Relaxed crystal structures

Ni6PtGa (Fm-3m), relaxed in r2SCAN:
{"group": "Fm-3m", "cell": {"a": 7.167}, "sites": [["Pt", "4a", 0, 0, 0], ["Ga", "4b", 0.5, 0.5, 0.5], ["Ni", "24d", 0, 0.25, 0.25]]}

Ni6PtGe (Fm-3m), relaxed in r2SCAN:
{"group": "Fm-3m", "cell": {"a": 7.169}, "sites": [["Pt", "4a", 0, 0, 0], ["Ge", "4b", 0.5, 0.5, 0.5], ["Ni", "24d", 0, 0.25, 0.25]]}

Ni6PtSi (Fm-3m), relaxed in r2SCAN:
{"group": "Fm-3m", "cell": {"a": 7.11}, "sites": [["Pt", "4a", 0, 0, 0], ["Si", "4b", 0.5, 0.5, 0.5], ["Ni", "24d", 0, 0.25, 0.25]]}

Ni6PtSn (Fm-3m), relaxed in r2SCAN:
{"group": "Fm-3m", "cell": {"a": 7.313}, "sites": [["Pt", "4a", 0, 0, 0], ["Sn", "4b", 0.5, 0.5, 0.5], ["Ni", "24d", 0, 0.25, 0.25]]}

Ni5Pt2Ge (Immm), relaxed in r2SCAN:
{"group": "Immm", "cell": {"a": 5.145, "b": 5.288, "c": 7.238}, "sites": [["Ge", "2a", 0, 0, 0], ["Pt", "2b", 0, 0.5, 0.5], ["Pt", "2c", 0.5, 0.5, 0], ["Ni", "2d", 0.5, 0, 0.5], ["Ni", "8k", 0.25, 0.25, 0.25]]}

Ni6PtGe (P4/mmm), relaxed in r2SCAN:
{"group": "P4/mmm", "cell": {"a": 3.609, "c": 7.047}, "sites": [["Pt", "1a", 0, 0, 0], ["Ge", "1b", 0, 0, 0.5], ["Ni", "1c", 0.5, 0.5, 0], ["Ni", "1d", 0.5, 0.5, 0.5], ["Ni", "4i", 0, 0.5, 0.2584]]}
